Relaxed surfaces of Nb3Te4 (P63/m)

Miller indices refer to the conventional cell with roughly a = 10.7 Å, c = 3.7 Å. A slab's termination, or an adsorbate's site, needn't be the most stable one. Unless it was free, the lattice is the bulk crystal's, which may come from another functional.

A (10-10) slab (6 Nb and 8 Te atoms), relaxed in r2SCAN+rVV10 with the first 9 atoms held:
14
Lattice="3.6475 0 0 0 10.7374 0 0 0 22.4934" pbc="T T F"
Te 2.736 7.524 6.174
Te 0.912 10.723 6.534
Te 0.912 4.106 6.645
Nb 2.736 2.074 7.275
Nb 0.912 6.837 8.156
Nb 2.736 9.205 8.361
Nb 0.912 3.171 9.307
Te 2.736 1.114 9.773
Te 2.736 5.369 9.808
Te 0.912 8.554 10.365
Nb 0.912 6.064 12.05
Te 0.912 3.237 12.337
Nb 2.736 4.811 13.686
Te 2.736 7.484 13.687

A (10-10) slab (6 Nb and 8 Te atoms), relaxed in r2SCAN+rVV10 with the first 5 atoms held:
14
Lattice="3.6475 0 0 0 10.7374 0 0 0 22.4934" pbc="T T F"
Nb 2.736 4.818 6.307
Te 2.736 7.491 6.306
Te 0.912 3.243 7.657
Nb 0.912 6.07 7.944
Te 0.912 8.58 9.618
Te 2.736 1.052 10.023
Te 2.736 5.341 10.165
Nb 0.912 3.123 10.597
Nb 2.736 9.27 11.658
Nb 0.912 6.837 11.818
Nb 2.736 2.03 12.571
Te 0.912 4.045 13.265
Te 0.912 10.735 13.428
Te 2.736 7.522 13.8

A (10-10) slab with CO added as an adsorbate (1 C, 12 Nb, 1 O and 16 Te atoms), relaxed in r2SCAN+rVV10 with the first 18 atoms held:
30
Lattice="7.2951 0 0 0 10.7374 0 0 0 22.4934" pbc="T T F"
Te 2.736 7.524 6.174
Te 6.383 7.524 6.174
Te 0.912 10.723 6.534
Te 4.559 10.723 6.534
Te 0.912 4.106 6.645
Te 4.559 4.106 6.645
Nb 2.736 2.074 7.275
Nb 6.383 2.074 7.275
Nb 0.912 6.837 8.156
Nb 4.559 6.837 8.156
Nb 2.736 9.205 8.361
Nb 6.383 9.205 8.361
Nb 0.912 3.171 9.307
Nb 4.559 3.171 9.307
Te 2.736 1.114 9.773
Te 6.383 1.114 9.773
Te 2.736 5.369 9.808
Te 6.383 5.369 9.808
Te 0.91 8.573 10.357
Te 4.557 8.562 10.356
Nb 0.876 6.06 11.962
Nb 4.586 6.105 11.992
Te 0.893 3.169 12.228
Te 4.616 3.313 12.509
Te 2.733 7.423 13.588
Te 6.363 7.51 13.557
Nb 2.524 4.683 13.76
Nb 6.616 4.81 13.783
C 1.143 5.021 15.188
O 0.122 5.159 15.836

A (10-10) slab (12 Nb and 16 Te atoms), relaxed in HSE06+D4 with the first 18 atoms held:
28
Lattice="7.2951 0 0 0 10.7374 0 0 0 22.4934" pbc="T T F"
Te 2.736 7.524 6.174
Te 6.383 7.524 6.174
Te 0.912 10.723 6.534
Te 4.559 10.723 6.534
Te 0.912 4.106 6.645
Te 4.559 4.106 6.645
Nb 2.736 2.074 7.275
Nb 6.383 2.074 7.275
Nb 0.912 6.837 8.156
Nb 4.559 6.837 8.156
Nb 2.736 9.205 8.361
Nb 6.383 9.205 8.361
Nb 0.912 3.171 9.307
Nb 4.559 3.171 9.307
Te 2.736 1.114 9.773
Te 6.383 1.114 9.773
Te 2.736 5.369 9.808
Te 6.383 5.369 9.808
Te 0.912 8.54 10.337
Te 4.559 8.54 10.337
Nb 0.912 6.05 12.011
Nb 4.559 6.05 12.011
Te 0.912 3.255 12.269
Te 4.559 3.255 12.269
Nb 2.736 4.81 13.624
Nb 6.383 4.81 13.624
Te 2.736 7.47 13.615
Te 6.383 7.47 13.615

A (10-10) slab with CO added as an adsorbate (1 C, 12 Nb, 1 O and 16 Te atoms), relaxed in HSE06+D4 with the first 18 atoms held:
30
Lattice="7.2951 0 0 0 10.7374 0 0 0 22.4934" pbc="T T F"
Te 2.736 7.524 6.174
Te 6.383 7.524 6.174
Te 0.912 10.723 6.534
Te 4.559 10.723 6.534
Te 0.912 4.106 6.645
Te 4.559 4.106 6.645
Nb 2.736 2.074 7.275
Nb 6.383 2.074 7.275
Nb 0.912 6.837 8.156
Nb 4.559 6.837 8.156
Nb 2.736 9.205 8.361
Nb 6.383 9.205 8.361
Nb 0.912 3.171 9.307
Nb 4.559 3.171 9.307
Te 2.736 1.114 9.773
Te 6.383 1.114 9.773
Te 2.736 5.369 9.808
Te 6.383 5.369 9.808
Te 0.914 8.566 10.327
Te 4.554 8.558 10.322
Nb 0.889 6.062 11.915
Nb 4.562 6.112 11.93
Te 0.883 3.202 12.17
Te 4.614 3.33 12.422
Te 6.356 7.511 13.444
Te 2.74 7.42 13.515
Nb 2.533 4.689 13.677
Nb 6.594 4.825 13.702
C 1.142 5.08 15.062
O 0.125 5.227 15.702
